Relaxed crystal structures

Y30Zr6N36Cl (P1), no spin, relaxed in r2SCAN:
{"group": "P1", "cell": {"a": 10.357, "b": 10.357, "c": 11.943, "alpha": 90.15, "beta": 106.59, "gamma": 120.11}, "sites": [["Cl", "1a", 0.0821, 0.2108, 0.439], ["Y", "1a", 0.0007, -0.0019, -0.0043], ["Y", "1a", -0.0008, 0.3358, -0.0042], ["Y", "1a", 0.0009, 0.667, 0.0021], ["Y", "1a", 0.3347, 0.0007, 0.0003], ["Y", "1a", 0.335, 0.332, 0.0023], ["Y", "1a", 0.3328, 0.6655, -0.0003], ["Y", "1a", 0.6616, -0.0042, -0.0049], ["Y", "1a", 0.6675, 0.3335, 0.0007], ["Y", "1a", 0.6661, 0.6669, 0.0002], ["Y", "1a", 0.9888, 0.9763, 0.5122], ["Y", "1a", 0.9897, 0.3555, 0.5074], ["Y", "1a", 0, 0.6692, 0.5005], ["Y", "1a", 0.3335, -0.0002, 0.4986], ["Y", "1a", 0.3652, 0.3451, 0.5124], ["Y", "1a", 0.333, 0.6678, 0.4977], ["Y", "1a", 0.6638, -0.0023, 0.4977], ["Y", "1a", 0.6671, 0.3338, 0.5009], ["Y", "1a", 0.6647, 0.6658, 0.4999], ["Y", "1a", 0.9887, 0.1618, 0.2262], ["Y", "1a", 0.6659, 0.5, 0.2489], ["Y", "1a", 0.3326, 0.833, 0.2484], ["Y", "1a", 0.0004, 0.8339, 0.2495], ["Y", "1a", 0.6641, 0.1652, 0.248], ["Y", "1a", 0.3319, 0.5002, 0.2486], ["Y", "1a", 0.0019, 0.168, 0.7519], ["Y", "1a", 0.6723, 0.5026, 0.7551], ["Y", "1a", 0.3335, 0.8331, 0.7497], ["Y", "1a", 0.0001, 0.8301, 0.754], ["Y", "1a", 0.6664, 0.1658, 0.7499], ["Y", "1a", 0.335, 0.4993, 0.7527], ["Zr", "1a", 0.0072, 0.5055, 0.2505], ["Zr", "1a", 0.6629, 0.8363, 0.251], ["Zr", "1a", 0.3313, 0.1599, 0.2522], ["Zr", "1a", 0.0013, 0.5042, 0.7555], ["Zr", "1a", 0.6664, 0.8335, 0.7497], ["Zr", "1a", 0.3326, 0.1692, 0.7545], ["N", "1a", 0.1916, 0.0713, 0.3594], ["N", "1a", 0.8373, 0.4228, 0.3719], ["N", "1a", 0.5048, 0.7508, 0.3707], ["N", "1a", 0.1658, 0.4545, 0.3559], ["N", "1a", 0.8272, 0.7514, 0.3733], ["N", "1a", 0.4956, 0.0875, 0.3704], ["N", "1a", 0.1596, 0.7426, 0.3704], ["N", "1a", 0.7826, 0.0474, 0.3557], ["N", "1a", 0.4976, 0.4095, 0.3736], ["N", "1a", 0.174, 0.0834, 0.8751], ["N", "1a", 0.8425, 0.4218, 0.8711], ["N", "1a", 0.5073, 0.7537, 0.8704], ["N", "1a", 0.1586, 0.4222, 0.8715], ["N", "1a", 0.8273, 0.7535, 0.8712], ["N", "1a", 0.4976, 0.0849, 0.8739], ["N", "1a", 0.1588, 0.7381, 0.8703], ["N", "1a", 0.8264, 0.0721, 0.8704], ["N", "1a", 0.4991, 0.4092, 0.8753], ["N", "1a", 0.8247, 0.9127, 0.1255], ["N", "1a", 0.4954, 0.2476, 0.1264], ["N", "1a", 0.159, 0.5823, 0.1255], ["N", "1a", 0.8369, 0.5824, 0.1263], ["N", "1a", 0.5011, 0.91, 0.1253], ["N", "1a", 0.1704, 0.2458, 0.1254], ["N", "1a", 0.8379, 0.2588, 0.1252], ["N", "1a", 0.5016, 0.5877, 0.1259], ["N", "1a", 0.1733, 0.9245, 0.1265], ["N", "1a", 0.8252, 0.9104, 0.6299], ["N", "1a", 0.4993, 0.2477, 0.6307], ["N", "1a", 0.1595, 0.5835, 0.6303], ["N", "1a", 0.84, 0.5802, 0.6305], ["N", "1a", 0.5077, 0.9122, 0.6307], ["N", "1a", 0.193, 0.2489, 0.6636], ["N", "1a", 0.8385, 0.2613, 0.6297], ["N", "1a", 0.5079, 0.5921, 0.6295], ["N", "1a", 0.1707, 0.9217, 0.6298]]}

Y30Zr6PN35 (Cm), no spin, relaxed in r2SCAN:
{"group": "Cm", "cell": {"a": 17.836, "b": 10.294, "c": 11.889, "beta": 109.46}, "sites": [["P", "2a", 0.0854, 0, 0.3734], ["Y", "2a", 0.0002, 0, 0.0008], ["Y", "2a", 0.3331, 0, -0.0008], ["Y", "2a", 0.6666, 0, 0.0008], ["Y", "2a", 0.9957, 0, 0.5073], ["Y", "2a", 0.3332, 0, 0.4997], ["Y", "2a", 0.6664, 0, 0.4996], ["Y", "4b", 0.0004, 0.3348, -0.0008], ["Y", "4b", 0.3323, 0.3345, -0.0014], ["Y", "4b", 0.6664, 0.333, -0.0016], ["Y", "4b", 0.0001, 0.3336, 0.4999], ["Y", "4b", 0.3333, 0.3337, 0.4993], ["Y", "4b", 0.6721, 0.3243, 0.5095], ["Y", "4b", 0.9947, 0.176, 0.2428], ["Y", "4b", 0.3333, 0.1671, 0.2501], ["Y", "4b", 0.6666, 0.1674, 0.2501], ["Y", "4b", 0.0003, 0.1675, 0.7515], ["Y", "4b", 0.3345, 0.1664, 0.7515], ["Y", "4b", 0.6665, 0.1657, 0.7514], ["Zr", "2a", 0.1713, 0, 0.2424], ["Zr", "2a", 0.501, 0, 0.2515], ["Zr", "2a", 0.8331, 0, 0.2497], ["Zr", "2a", 0.1666, 0, 0.7499], ["Zr", "2a", 0.4999, 0, 0.7491], ["Zr", "2a", 0.8337, 0, 0.7502], ["N", "2a", 0.4205, 0, 0.371], ["N", "2a", 0.7536, 0, 0.371], ["N", "2a", 0.0872, 0, 0.8709], ["N", "2a", 0.4208, 0, 0.8705], ["N", "2a", 0.7533, 0, 0.8715], ["N", "2a", 0.2471, 0, 0.1267], ["N", "2a", 0.5798, 0, 0.1288], ["N", "2a", 0.911, 0, 0.1265], ["N", "2a", 0.2482, 0, 0.6324], ["N", "2a", 0.5794, 0, 0.6291], ["N", "2a", 0.9123, 0, 0.6312], ["N", "4b", 0.0796, 0.3442, 0.37], ["N", "4b", 0.4117, 0.3389, 0.3704], ["N", "4b", 0.7493, 0.3382, 0.371], ["N", "4b", 0.0803, 0.3407, 0.871], ["N", "4b", 0.4138, 0.3399, 0.8716], ["N", "4b", 0.7469, 0.3396, 0.8707], ["N", "4b", 0.2529, 0.3405, 0.1287], ["N", "4b", 0.5868, 0.3381, 0.1253], ["N", "4b", 0.9183, 0.3421, 0.1263], ["N", "4b", 0.2543, 0.3421, 0.6312], ["N", "4b", 0.5871, 0.3388, 0.6326], ["N", "4b", 0.9204, 0.3407, 0.6295]]}

Y32AlN32 (P-43m), no spin, relaxed in r2SCAN:
{"group": "P-43m", "cell": {"a": 9.833}, "sites": [["Al", "1a", 0, 0, 0], ["N", "4e", 0.1124, 0.1124, 0.1124], ["N", "4e", 0.6245, 0.6245, 0.6245], ["N", "12i", 0.1269, 0.1269, 0.62], ["N", "12i", 0.3735, 0.3735, 0.1246], ["Y", "4e", 0.8516, 0.8516, 0.8516], ["Y", "4e", 0.375, 0.375, 0.375], ["Y", "12i", 0.1244, 0.1244, 0.3752], ["Y", "12i", 0.3797, 0.3797, 0.8736]]}
